Relaxed structures: Fm-3m TaC(100) on I4/mmm TiAl3(001)

13 cells of TaC(100) on 9 of TiAl3(001), with [05-1] along [100]; the film is strained by +0.8% and +0.8% in the plane and +0.0% along its normal. The learned potential PET-MAD placed the film on the substrate, for up to three pairs of terminations. DFT then relaxed up to 6 Å on each side of the interface, with the rest of the substrate held and the rest of the film rigid, and the same atoms of each slab alone.

The interface (81 Al, 78 C, 78 Ta and 27 Ti atoms), relaxed in r2SCAN+rVV10:
264
Lattice="11.4469 0 0 0 11.4469 0 0 0 38.4" pbc="T T F"
Al 1.906 0.002 7.185
Al 5.721 0.002 7.185
Al 9.537 0.002 7.185
Al 0 1.908 7.185
Al 3.816 1.908 7.185
Al 7.631 1.908 7.185
Al 1.906 3.818 7.185
Al 5.721 3.818 7.185
Al 9.537 3.818 7.185
Al 0 5.724 7.185
Al 3.816 5.724 7.185
Al 7.631 5.724 7.185
Al 1.906 7.633 7.185
Al 5.721 7.633 7.185
Al 9.537 7.633 7.185
Al 0 9.539 7.185
Al 3.816 9.539 7.185
Al 7.631 9.539 7.185
Ti 0.001 3.814 9.225
Ti 3.817 3.814 9.225
Ti 7.632 3.814 9.225
Ti 0.001 7.63 9.225
Ti 3.817 7.63 9.225
Ti 7.632 7.63 9.225
Ti 0.001 11.446 9.225
Ti 3.817 11.446 9.225
Ti 7.632 11.446 9.225
Al 1.907 1.907 9.284
Al 5.723 1.907 9.284
Al 9.539 1.907 9.284
Al 1.907 5.723 9.284
Al 5.723 5.723 9.284
Al 9.539 5.723 9.284
Al 1.907 9.539 9.284
Al 5.723 9.539 9.284
Al 9.539 9.539 9.284
Al 1.907 0 11.37
Al 5.723 0 11.37
Al 9.538 0 11.37
Al 0 1.907 11.371
Al 3.815 1.907 11.371
Al 7.631 1.907 11.371
Al 1.907 3.816 11.37
Al 5.723 3.816 11.37
Al 9.538 3.816 11.37
Al 0 5.723 11.371
Al 3.815 5.723 11.371
Al 7.631 5.723 11.371
Al 1.907 7.632 11.37
Al 5.723 7.632 11.37
Al 9.538 7.632 11.37
Al 0 9.538 11.371
Al 3.815 9.538 11.371
Al 7.631 9.538 11.371
Al 11.425 0.021 13.522
Ti 1.916 1.887 13.498
Ti 5.721 1.882 13.544
Ti 9.514 1.908 13.545
Al 3.838 3.801 13.461
Al 7.611 3.792 13.521
Al 11.432 3.789 13.463
Ti 1.905 5.723 13.461
Ti 5.745 5.73 13.494
Ti 9.52 5.712 13.497
Al 11.42 7.646 13.46
Al 3.83 7.655 13.458
Al 7.654 7.651 13.519
Ti 5.75 9.537 13.541
Ti 1.899 9.56 13.494
Ti 9.539 9.565 13.543
Al 3.837 11.425 13.519
Al 7.631 0 13.572
Al 1.951 3.753 15.487
Al 11.376 5.679 15.485
Al 3.875 5.769 15.478
Al 1.861 7.699 15.477
Al 3.876 1.868 15.609
Al 5.681 3.789 15.649
Al 9.501 3.75 15.619
Al 7.643 5.719 15.629
Al 5.766 7.693 15.602
Al 3.845 9.495 15.648
Al 11.382 9.581 15.613
Al 1.911 11.445 15.63
Al 11.424 1.946 15.658
Al 9.58 7.657 15.655
Al 9.534 0.063 15.77
Al 7.567 1.904 15.77
Al 7.693 9.541 15.768
Al 5.723 11.383 15.768
Al 1.895 5.735 17.077
Al 2.029 1.967 17.511
Al 9.613 5.612 17.528
Al 5.675 5.833 17.475
Al 1.808 9.475 17.496
Ti 0.201 4.006 17.782
Ti 3.61 4.029 17.772
Ti 3.646 7.418 17.754
Ti 0.196 7.473 17.764
Ti 0.135 0.29 17.935
Ti 7.322 3.939 17.936
Ti 7.923 7.486 17.934
Ti 3.682 11.137 17.934
Ti 7.62 11.441 17.925
Al 5.43 1.866 18.057
Al 9.495 2.179 18.065
Al 5.757 9.251 18.059
Al 9.805 9.573 18.066
C 2.353 3.491 19.771
C 11.127 5.21 19.809
C 4.087 6.168 19.781
C 1.395 7.9 19.814
Ta 1.884 5.707 19.997
C 0.537 0.778 20.064
C 6.803 4.347 20.064
C 8.413 7.047 20.061
C 3.237 10.616 20.061
C 7.61 11.424 20.095
Ta 2.757 1.339 20.181
C 5.021 1.759 20.175
C 9.395 2.562 20.183
Ta 0.074 2.91 20.218
Ta 4.67 3.881 20.216
Ta 8.978 4.819 20.183
Ta 6.241 6.566 20.172
Ta 10.542 7.508 20.21
Ta 3.699 8.485 20.208
C 5.825 8.834 20.177
C 10.195 9.636 20.186
Ta 1.01 10.051 20.175
Ta 9.781 0.337 20.259
Ta 7.246 2.146 20.261
Ta 7.971 9.253 20.259
Ta 5.441 11.059 20.261
C 1.885 5.697 22.214
Ta 0.57 0.815 22.314
C 2.764 1.306 22.327
C 0.144 3.048 22.336
Ta 2.329 3.525 22.26
C 4.534 3.955 22.334
Ta 6.765 4.383 22.314
C 8.942 4.818 22.328
Ta 11.162 5.253 22.256
Ta 4.056 6.141 22.255
C 6.275 6.575 22.322
Ta 8.45 7.013 22.312
C 10.684 7.439 22.333
Ta 1.441 7.868 22.253
C 3.627 8.345 22.331
C 1.006 10.085 22.325
Ta 3.201 10.577 22.314
C 9.817 0.397 22.383
Ta 4.96 1.754 22.356
C 7.184 2.181 22.383
Ta 9.39 2.621 22.358
Ta 5.828 8.77 22.354
C 8.033 9.213 22.382
Ta 10.258 9.639 22.357
C 5.402 10.995 22.383
Ta 7.61 11.421 22.362
Ta 2.755 1.3 24.538
Ta 0.138 3.062 24.517
C 2.328 3.502 24.517
Ta 4.52 3.948 24.515
Ta 8.936 4.827 24.541
C 11.137 5.253 24.518
Ta 1.885 5.696 24.482
C 4.08 6.14 24.517
Ta 6.281 6.565 24.539
Ta 10.697 7.444 24.518
C 1.442 7.892 24.518
Ta 3.634 8.332 24.516
Ta 1.016 10.092 24.541
Ta 9.821 0.412 24.56
C 0.566 0.851 24.555
C 4.968 1.74 24.57
Ta 7.168 2.185 24.559
C 9.376 2.614 24.571
C 6.73 4.377 24.554
C 8.487 7.016 24.553
C 5.841 8.779 24.569
Ta 8.046 9.208 24.559
C 10.25 9.652 24.571
C 3.205 10.541 24.554
Ta 5.397 10.981 24.558
C 7.609 11.42 24.576
C 9.81 0.413 26.76
Ta 0.564 0.853 26.76
C 2.766 1.294 26.76
Ta 4.967 1.734 26.76
C 7.168 2.174 26.76
Ta 9.37 2.614 26.76
C 0.124 3.055 26.76
Ta 2.325 3.495 26.76
C 4.527 3.935 26.76
Ta 6.728 4.375 26.76
C 8.929 4.816 26.76
Ta 11.131 5.256 26.76
C 1.885 5.696 26.76
Ta 4.086 6.136 26.76
C 6.288 6.577 26.76
Ta 8.489 7.017 26.76
C 10.69 7.457 26.76
Ta 1.445 7.898 26.76
C 3.646 8.338 26.76
Ta 5.848 8.778 26.76
C 8.049 9.218 26.76
Ta 10.25 9.659 26.76
C 1.005 10.099 26.76
Ta 3.206 10.539 26.76
C 5.407 10.979 26.76
Ta 7.609 11.42 26.76
Ta 9.81 0.413 28.929
Ta 2.766 1.293 28.929
Ta 7.168 2.174 28.929
Ta 0.124 3.054 28.929
Ta 4.527 3.935 28.929
Ta 8.929 4.816 28.929
Ta 1.885 5.696 28.929
Ta 6.288 6.577 28.929
Ta 10.69 7.457 28.929
Ta 3.646 8.338 28.929
Ta 8.049 9.218 28.929
Ta 1.004 10.099 28.929
Ta 5.407 10.979 28.929
C 0.563 0.852 29.004
C 4.966 1.732 29.004
C 9.368 2.613 29.004
C 2.324 3.493 29.004
C 6.727 4.374 29.004
C 11.13 5.254 29.004
C 4.085 6.135 29.004
C 8.488 7.015 29.004
C 1.444 7.896 29.004
C 5.846 8.776 29.004
C 10.249 9.657 29.004
C 3.205 10.537 29.004
C 7.607 11.418 29.004
Ta 0.567 0.856 31.058
Ta 4.969 1.736 31.058
Ta 9.372 2.616 31.058
Ta 2.328 3.497 31.058
Ta 6.73 4.378 31.058
Ta 11.133 5.258 31.058
Ta 4.089 6.139 31.058
Ta 8.491 7.019 31.058
Ta 1.447 7.9 31.058
Ta 5.85 8.78 31.058
Ta 10.252 9.661 31.058
Ta 3.208 10.541 31.058
Ta 7.611 11.422 31.058
C 9.812 0.413 31.275
C 2.768 1.294 31.275
C 7.171 2.174 31.275
C 0.126 3.055 31.275
C 4.529 3.935 31.275
C 8.932 4.816 31.275
C 1.887 5.696 31.275
C 6.29 6.577 31.275
C 10.693 7.457 31.275
C 3.649 8.338 31.275
C 8.051 9.218 31.275
C 1.007 10.099 31.275
C 5.41 10.979 31.275

The strained slab of Fm-3m TaC(100) alone (78 C and 78 Ta atoms), relaxed in r2SCAN+rVV10:
156
Lattice="11.4469 0 0 0 11.4469 0 0 0 25.6" pbc="T T F"
C 0.559 0.848 7.198
C 4.962 1.728 7.198
C 9.365 2.608 7.198
C 2.321 3.489 7.198
C 6.723 4.37 7.198
C 11.126 5.25 7.198
C 4.082 6.131 7.198
C 8.484 7.011 7.198
C 1.44 7.892 7.198
C 5.843 8.772 7.198
C 10.245 9.653 7.198
C 3.201 10.533 7.198
C 7.604 11.414 7.198
Ta 9.805 0.407 7.381
Ta 2.761 1.288 7.381
Ta 7.164 2.168 7.381
Ta 0.119 3.049 7.381
Ta 4.522 3.929 7.381
Ta 8.925 4.81 7.381
Ta 1.88 5.69 7.381
Ta 6.283 6.571 7.381
Ta 10.686 7.451 7.381
Ta 3.642 8.332 7.381
Ta 8.044 9.213 7.381
Ta 1 10.093 7.381
Ta 5.402 10.973 7.381
C 9.805 0.407 9.45
Ta 0.56 0.848 9.497
C 2.761 1.288 9.45
Ta 4.962 1.728 9.497
C 7.164 2.168 9.45
Ta 9.365 2.609 9.497
C 0.119 3.049 9.45
Ta 2.321 3.489 9.497
C 4.522 3.93 9.45
Ta 6.723 4.37 9.497
C 8.925 4.81 9.45
Ta 11.126 5.25 9.497
C 1.881 5.691 9.45
Ta 4.082 6.131 9.497
C 6.283 6.571 9.45
Ta 8.484 7.011 9.497
C 10.686 7.452 9.45
Ta 1.44 7.892 9.497
C 3.642 8.332 9.45
Ta 5.843 8.772 9.497
C 8.044 9.213 9.45
Ta 10.245 9.653 9.497
C 1 10.093 9.45
Ta 3.201 10.534 9.497
C 5.403 10.974 9.45
Ta 7.604 11.414 9.497
Ta 9.806 0.408 11.662
C 0.56 0.848 11.708
Ta 2.761 1.289 11.662
C 4.963 1.729 11.708
Ta 7.164 2.169 11.662
C 9.365 2.609 11.708
Ta 0.12 3.05 11.662
C 2.321 3.49 11.708
Ta 4.522 3.93 11.662
C 6.724 4.37 11.708
Ta 8.925 4.811 11.662
C 11.126 5.251 11.708
Ta 1.881 5.691 11.662
C 4.082 6.131 11.708
Ta 6.284 6.572 11.662
C 8.485 7.012 11.708
Ta 10.686 7.452 11.662
C 1.441 7.892 11.708
Ta 3.642 8.333 11.662
C 5.843 8.773 11.708
Ta 8.045 9.213 11.662
C 10.246 9.653 11.708
Ta 1 10.094 11.662
C 3.202 10.534 11.708
Ta 5.403 10.974 11.662
C 7.604 11.415 11.708
C 9.805 0.407 13.908
Ta 0.56 0.848 13.908
C 2.761 1.288 13.908
Ta 4.962 1.728 13.908
C 7.164 2.168 13.908
Ta 9.365 2.609 13.908
C 0.119 3.049 13.908
Ta 2.321 3.489 13.908
C 4.522 3.929 13.908
Ta 6.723 4.37 13.908
C 8.925 4.81 13.908
Ta 11.126 5.25 13.908
C 1.88 5.691 13.908
Ta 4.082 6.131 13.908
C 6.283 6.571 13.908
Ta 8.484 7.011 13.908
C 10.686 7.452 13.908
Ta 1.44 7.892 13.908
C 3.642 8.332 13.908
Ta 5.843 8.772 13.908
C 8.044 9.213 13.908
Ta 10.245 9.653 13.908
C 1 10.093 13.908
Ta 3.201 10.533 13.908
C 5.402 10.974 13.908
Ta 7.604 11.414 13.908
Ta 9.805 0.407 16.076
Ta 2.761 1.288 16.076
Ta 7.164 2.168 16.076
Ta 0.119 3.049 16.076
Ta 4.522 3.929 16.076
Ta 8.925 4.81 16.076
Ta 1.88 5.69 16.076
Ta 6.283 6.571 16.076
Ta 10.686 7.452 16.076
Ta 3.641 8.332 16.076
Ta 8.044 9.213 16.076
Ta 1 10.093 16.076
Ta 5.402 10.974 16.076
C 0.558 0.846 16.151
C 4.961 1.726 16.151
C 9.364 2.607 16.151
C 2.32 3.487 16.151
C 6.722 4.368 16.151
C 11.125 5.249 16.151
C 4.081 6.129 16.151
C 8.483 7.01 16.151
C 1.439 7.89 16.151
C 5.842 8.771 16.151
C 10.244 9.651 16.151
C 3.2 10.532 16.151
C 7.603 11.412 16.151
Ta 0.562 0.85 18.206
Ta 4.965 1.73 18.206
Ta 9.367 2.611 18.206
Ta 2.323 3.491 18.206
Ta 6.726 4.372 18.206
Ta 11.128 5.252 18.206
Ta 4.084 6.133 18.206
Ta 8.487 7.013 18.206
Ta 1.442 7.894 18.206
Ta 5.845 8.774 18.206
Ta 10.248 9.655 18.206
Ta 3.203 10.536 18.206
Ta 7.606 11.416 18.206
C 9.807 0.407 18.422
C 2.763 1.288 18.422
C 7.166 2.168 18.422
C 0.122 3.049 18.422
C 4.524 3.929 18.422
C 8.927 4.81 18.422
C 1.883 5.691 18.422
C 6.285 6.571 18.422
C 10.688 7.452 18.422
C 3.644 8.332 18.422
C 8.046 9.213 18.422
C 1.002 10.093 18.422
C 5.405 10.974 18.422

The interface (81 Al, 78 C, 78 Ta and 27 Ti atoms), relaxed in r2SCAN+rVV10:
264
Lattice="11.4469 0 0 0 11.4469 0 0 0 38.4" pbc="T T F"
Al 3.814 3.811 7.181
Al 7.629 3.811 7.181
Al 11.445 3.811 7.181
Al 3.814 7.627 7.181
Al 7.629 7.627 7.181
Al 11.445 7.627 7.181
Al 3.814 11.442 7.181
Al 7.629 11.442 7.181
Al 11.445 11.442 7.181
Ti 1.906 1.902 7.286
Ti 5.721 1.902 7.286
Ti 9.537 1.902 7.286
Ti 1.906 5.718 7.286
Ti 5.721 5.718 7.286
Ti 9.537 5.718 7.286
Ti 1.906 9.534 7.286
Ti 5.721 9.534 7.286
Ti 9.537 9.534 7.286
Al 3.814 1.909 9.331
Al 7.63 1.909 9.331
Al 11.445 1.909 9.331
Al 1.904 3.814 9.331
Al 5.72 3.814 9.331
Al 9.535 3.814 9.331
Al 3.814 5.724 9.331
Al 7.63 5.724 9.331
Al 11.445 5.724 9.331
Al 1.904 7.63 9.331
Al 5.72 7.63 9.331
Al 9.535 7.63 9.331
Al 3.814 9.54 9.331
Al 7.63 9.54 9.331
Al 11.445 9.54 9.331
Al 1.904 11.445 9.331
Al 5.72 11.445 9.331
Al 9.535 11.445 9.331
Ti 0 0 11.533
Ti 3.815 0 11.533
Ti 7.631 0 11.533
Al 1.907 1.908 11.469
Al 5.722 1.908 11.469
Al 9.538 1.908 11.469
Ti 0 3.816 11.533
Ti 3.815 3.816 11.533
Ti 7.631 3.816 11.533
Al 1.907 5.723 11.469
Al 5.722 5.723 11.469
Al 9.538 5.723 11.469
Ti 0 7.631 11.533
Ti 3.815 7.631 11.533
Ti 7.631 7.631 11.533
Al 1.907 9.539 11.469
Al 5.722 9.539 11.469
Al 9.538 9.539 11.469
Al 0 1.907 13.649
Al 3.795 1.91 13.594
Al 7.649 1.905 13.593
Al 1.899 3.829 13.641
Al 5.725 3.834 13.594
Al 9.559 3.828 13.643
Al 3.802 5.743 13.644
Al 7.644 5.731 13.64
Al 5.722 7.631 13.649
Al 3.801 9.53 13.641
Al 7.643 9.518 13.643
Al 1.887 11.433 13.644
Al 5.72 11.427 13.593
Al 9.547 11.432 13.639
Al 0.002 5.738 13.703
Al 1.892 7.633 13.704
Al 9.553 7.628 13.703
Al 11.444 9.523 13.703
Ti 5.721 1.906 15.607
Al 3.812 3.834 15.619
Al 7.649 3.816 15.616
Al 3.795 11.444 15.618
Al 7.632 11.427 15.616
Ti 1.892 1.905 15.742
Ti 9.554 1.91 15.739
Ti 5.72 5.737 15.741
Ti 5.724 9.523 15.741
Al 0.022 3.825 15.76
Al 7.64 7.607 15.757
Al 3.804 7.653 15.762
Al 11.423 11.436 15.758
Al 11.445 7.629 15.902
Ti 1.939 5.734 15.958
Ti 9.55 5.69 15.953
Ti 9.507 9.525 15.951
Ti 1.894 9.569 15.956
Al 5.695 0.096 17.523
Al 3.911 1.935 17.526
Al 7.535 1.878 17.52
Al 5.752 3.717 17.523
Al 9.41 0.08 17.814
Al 11.444 1.905 17.771
Al 2.036 3.733 17.824
Al 7.549 5.593 17.817
Al 5.726 7.634 17.771
Al 3.896 9.668 17.822
Al 1.978 0.248 17.864
Al 9.464 3.562 17.862
Al 4.069 5.653 17.868
Al 7.383 9.614 17.859
Al 0.109 5.64 17.999
Al 9.456 7.514 17.997
Al 1.986 7.744 18.001
Al 11.327 9.617 17.999
C 8.435 0.179 19.988
C 1.348 0.976 19.983
C 10.084 2.82 19.985
C 2.996 3.615 19.986
C 7.433 4.616 19.986
C 4.793 6.264 19.985
C 6.637 8.975 19.983
C 3.998 10.625 19.986
C 5.716 1.897 20.117
C 0.386 5.418 20.072
C 9.235 7.226 20.071
C 2.196 8.016 20.073
C 11.043 9.825 20.072
Ta 10.605 0.582 20.245
Ta 3.558 1.351 20.215
Ta 7.875 2.444 20.214
Ta 0.826 3.213 20.247
Ta 5.17 4.055 20.215
Ta 7.032 6.787 20.247
Ta 11.438 7.622 20.244
Ta 4.401 8.454 20.245
Ta 6.263 11.184 20.216
Ta 9.645 5.037 20.266
Ta 2.575 5.826 20.264
Ta 8.854 9.414 20.266
Ta 1.786 10.206 20.264
Ta 8.381 0.172 22.33
Ta 1.325 1.012 22.326
Ta 10.106 2.781 22.327
Ta 3.052 3.622 22.329
Ta 7.441 4.561 22.329
Ta 0.41 5.412 22.348
Ta 4.83 6.287 22.326
Ta 9.228 7.203 22.348
Ta 2.201 8.037 22.348
Ta 6.599 8.953 22.327
Ta 11.023 9.831 22.348
Ta 3.991 10.679 22.328
C 10.568 0.588 22.369
C 3.522 1.441 22.351
Ta 5.715 1.896 22.357
C 7.908 2.352 22.35
C 0.863 3.206 22.369
C 5.26 4.09 22.35
C 9.652 4.983 22.355
C 2.629 5.833 22.354
C 7.024 6.749 22.369
C 11.438 7.621 22.374
C 4.406 8.491 22.369
C 8.802 9.408 22.355
C 1.779 10.258 22.354
C 6.171 11.151 22.35
Ta 10.565 0.578 24.54
Ta 3.517 1.448 24.543
Ta 7.916 2.348 24.544
Ta 0.867 3.216 24.54
Ta 5.264 4.094 24.543
Ta 9.68 4.989 24.537
Ta 2.622 5.864 24.537
Ta 7.035 6.746 24.54
Ta 4.397 8.497 24.54
Ta 8.808 9.376 24.537
Ta 1.748 10.249 24.536
Ta 6.162 11.143 24.543
C 8.361 0.139 24.568
C 1.315 1.011 24.568
C 5.716 1.896 24.582
C 10.115 2.782 24.568
C 3.069 3.655 24.568
C 7.473 4.543 24.568
C 0.43 5.418 24.58
C 4.83 6.297 24.568
C 9.236 7.182 24.58
Ta 11.44 7.622 24.551
C 2.194 8.058 24.58
C 6.6 8.944 24.568
C 11 9.823 24.58
C 3.957 10.698 24.568
Ta 8.357 0.135 26.78
C 10.558 0.576 26.78
Ta 1.312 1.016 26.78
C 3.514 1.456 26.78
Ta 5.715 1.897 26.78
C 7.916 2.337 26.78
Ta 10.118 2.777 26.78
C 0.872 3.217 26.78
Ta 3.074 3.658 26.78
C 5.275 4.098 26.78
Ta 7.476 4.538 26.78
C 9.678 4.978 26.78
Ta 0.432 5.419 26.78
C 2.633 5.859 26.78
Ta 4.835 6.299 26.78
C 7.036 6.739 26.78
Ta 9.237 7.18 26.78
C 11.438 7.62 26.78
Ta 2.193 8.06 26.78
C 4.394 8.501 26.78
Ta 6.596 8.941 26.78
C 8.797 9.381 26.78
Ta 10.998 9.821 26.78
C 1.753 10.261 26.78
Ta 3.954 10.702 26.78
C 6.155 11.142 26.78
Ta 10.558 0.576 28.949
Ta 3.514 1.456 28.949
Ta 7.916 2.337 28.949
Ta 0.872 3.217 28.949
Ta 5.275 4.098 28.949
Ta 9.677 4.978 28.949
Ta 2.633 5.859 28.949
Ta 7.036 6.739 28.949
Ta 11.438 7.62 28.949
Ta 4.394 8.5 28.949
Ta 8.797 9.381 28.949
Ta 1.753 10.261 28.949
Ta 6.155 11.142 28.949
C 8.356 0.134 29.023
C 1.311 1.014 29.023
C 5.714 1.895 29.023
C 10.117 2.775 29.023
C 3.072 3.656 29.023
C 7.475 4.536 29.023
C 0.431 5.417 29.023
C 4.833 6.298 29.023
C 9.236 7.178 29.023
C 2.192 8.059 29.023
C 6.595 8.939 29.023
C 10.997 9.82 29.023
C 3.953 10.7 29.023
Ta 8.359 0.138 31.078
Ta 1.315 1.018 31.078
Ta 5.717 1.899 31.078
Ta 10.12 2.779 31.078
Ta 3.076 3.66 31.078
Ta 7.479 4.54 31.078
Ta 0.434 5.421 31.078
Ta 4.837 6.301 31.078
Ta 9.239 7.182 31.078
Ta 2.195 8.062 31.078
Ta 6.598 8.943 31.078
Ta 11.001 9.823 31.078
Ta 3.956 10.704 31.078
C 10.56 0.576 31.294
C 3.516 1.456 31.294
C 7.919 2.337 31.294
C 0.875 3.217 31.294
C 5.277 4.098 31.294
C 9.68 4.978 31.294
C 2.636 5.859 31.294
C 7.038 6.739 31.294
C 11.441 7.62 31.294
C 4.397 8.5 31.294
C 8.799 9.381 31.294
C 1.755 10.261 31.294
C 6.158 11.142 31.294
